Relaxed structures: Mg2NiO4

In Mg2NiO4, one Ni atom in 4 was replaced by Cu or Pt. All runs used one cell of 28 atoms, in which the atoms and the lattice relaxed.

Mg2NiO4 (Imma), relaxed in PBEsol:
{"group": "Imma", "cell": {"a": 5.797, "b": 5.801, "c": 8.388}, "sites": [["Mg", "4d", 0.25, 0.25, 0.75], ["Mg", "4e", 0, 0.25, 0.1447], ["Ni", "4b", 0, 0, 0.5], ["O", "8h", 0, 0.0154, 0.7223], ["O", "8i", 0.2148, 0.25, 0.5003]]}

Mg2NiO4 (Imma), relaxed in r2SCAN+rVV10:
{"group": "Imma", "cell": {"a": 5.763, "b": 5.787, "c": 8.353}, "sites": [["Mg", "4a", 0, 0, 0], ["Mg", "4e", 0, 0.25, 0.3927], ["Ni", "4d", 0.25, 0.25, 0.75], ["O", "8h", 0, 0.0338, 0.7508], ["O", "8i", 0.2352, 0.25, 0.9728]]}

Cu substituting for Ni in Mg2NiO4 (Imma), 1 in 4, spin-polarized, relaxed in r2SCAN:
{"group": "P2/m", "cell": {"a": 5.836, "b": 5.828, "c": 8.316, "beta": 90.06}, "sites": [["Cu", "1b", 0, 0.5, 0], ["Mg", "2m", 0.254, 0, 0.8565], ["Mg", "2n", 0.2507, 0.5, 0.644], ["Mg", "4o", 0.2518, 0.2482, 0.2483], ["Ni", "1c", 0, 0, 0.5], ["Ni", "1e", 0.5, 0.5, 0], ["Ni", "1g", 0.5, 0, 0.5], ["O", "2m", 0.0151, 0, 0.2753], ["O", "2m", 0.4835, 0, 0.2778], ["O", "2n", 0.0164, 0.5, 0.222], ["O", "2n", 0.4829, 0.5, 0.2252], ["O", "4o", 0.2491, 0.2145, 0.5001], ["O", "4o", 0.2624, 0.2791, 0.0001]]}

Cu substituting for Ni in Mg2NiO4 (Imma), 1 in 4, spin-polarized, relaxed in PBEsol:
{"group": "P2/m", "cell": {"a": 5.868, "b": 5.815, "c": 8.333, "beta": 90.16}, "sites": [["Cu", "1b", 0, 0.5, 0], ["Mg", "2m", 0.2558, 0, 0.8556], ["Mg", "2n", 0.2492, 0.5, 0.6458], ["Mg", "4o", 0.2503, 0.2483, 0.2479], ["Ni", "1c", 0, 0, 0.5], ["Ni", "1e", 0.5, 0.5, 0], ["Ni", "1g", 0.5, 0, 0.5], ["O", "2m", 0.0142, 0, 0.2756], ["O", "2m", 0.4828, 0, 0.2791], ["O", "2n", 0.017, 0.5, 0.2214], ["O", "2n", 0.4832, 0.5, 0.2246], ["O", "4o", 0.2489, 0.2135, 0.5002], ["O", "4o", 0.2659, 0.2784, 0.0001]]}

Cu substituting for Ni in Mg2NiO4 (Imma), 1 in 4, spin-polarized, relaxed in r2SCAN+rVV10:
{"group": "P2/m", "cell": {"a": 5.82, "b": 5.813, "c": 8.298, "beta": 90.05}, "sites": [["Cu", "1b", 0, 0.5, 0], ["Mg", "2m", 0.2539, 0, 0.8571], ["Mg", "2n", 0.2507, 0.5, 0.6434], ["Mg", "4o", 0.2518, 0.2482, 0.2484], ["Ni", "1c", 0, 0, 0.5], ["Ni", "1e", 0.5, 0.5, 0], ["Ni", "1g", 0.5, 0, 0.5], ["O", "2m", 0.0149, 0, 0.2751], ["O", "2m", 0.4838, 0, 0.2776], ["O", "2n", 0.0163, 0.5, 0.2222], ["O", "2n", 0.4831, 0.5, 0.2254], ["O", "4o", 0.2491, 0.2149, 0.5], ["O", "4o", 0.2623, 0.2789, 0.0002]]}

Pt substituting for Ni in Mg2NiO4 (Imma), 1 in 4, relaxed in r2SCAN:
{"group": "P2/m", "cell": {"a": 5.871, "b": 5.841, "c": 8.395, "beta": 90.13}, "sites": [["Mg", "2m", 0.2509, 0, 0.8607], ["Mg", "2n", 0.253, 0.5, 0.6469], ["Mg", "4o", 0.2548, 0.2513, 0.2462], ["Ni", "1b", 0, 0.5, 0], ["Ni", "1e", 0.5, 0.5, 0], ["Ni", "1g", 0.5, 0, 0.5], ["O", "2m", 0.0229, 0, 0.2604], ["O", "2m", 0.4881, 0, 0.2761], ["O", "2n", 0.017, 0.5, 0.2242], ["O", "2n", 0.4847, 0.5, 0.2208], ["O", "4o", 0.251, 0.2876, 0.9992], ["O", "4o", 0.264, 0.2233, 0.4976], ["Pt", "1c", 0, 0, 0.5]]}

Pt substituting for Ni in Mg2NiO4 (Imma), 1 in 4, relaxed in PBEsol:
{"group": "P2/m", "cell": {"a": 5.891, "b": 5.831, "c": 8.411, "beta": 90.19}, "sites": [["Mg", "2m", 0.2524, 0, 0.8596], ["Mg", "2n", 0.2521, 0.5, 0.6481], ["Mg", "4o", 0.2556, 0.2516, 0.2462], ["Ni", "1b", 0, 0.5, 0], ["Ni", "1e", 0.5, 0.5, 0], ["Ni", "1g", 0.5, 0, 0.5], ["O", "2m", 0.0217, 0, 0.2622], ["O", "2m", 0.4871, 0, 0.2767], ["O", "2n", 0.0175, 0.5, 0.2233], ["O", "2n", 0.485, 0.5, 0.2205], ["O", "4o", 0.2516, 0.2881, 0.9991], ["O", "4o", 0.2625, 0.2228, 0.4977], ["Pt", "1c", 0, 0, 0.5]]}

Pt substituting for Ni in Mg2NiO4 (Imma), 1 in 4, relaxed in r2SCAN+rVV10:
{"group": "P2/m", "cell": {"a": 5.857, "b": 5.826, "c": 8.372, "beta": 90.14}, "sites": [["Mg", "2m", 0.251, 0, 0.8613], ["Mg", "2n", 0.2529, 0.5, 0.6463], ["Mg", "4o", 0.255, 0.2514, 0.2462], ["Ni", "1b", 0, 0.5, 0], ["Ni", "1e", 0.5, 0.5, 0], ["Ni", "1g", 0.5, 0, 0.5], ["O", "2m", 0.0228, 0, 0.2601], ["O", "2m", 0.4884, 0, 0.2758], ["O", "2n", 0.017, 0.5, 0.2245], ["O", "2n", 0.4849, 0.5, 0.221], ["O", "4o", 0.2509, 0.2873, 0.9993], ["O", "4o", 0.2643, 0.2237, 0.4974], ["Pt", "1c", 0, 0, 0.5]]}
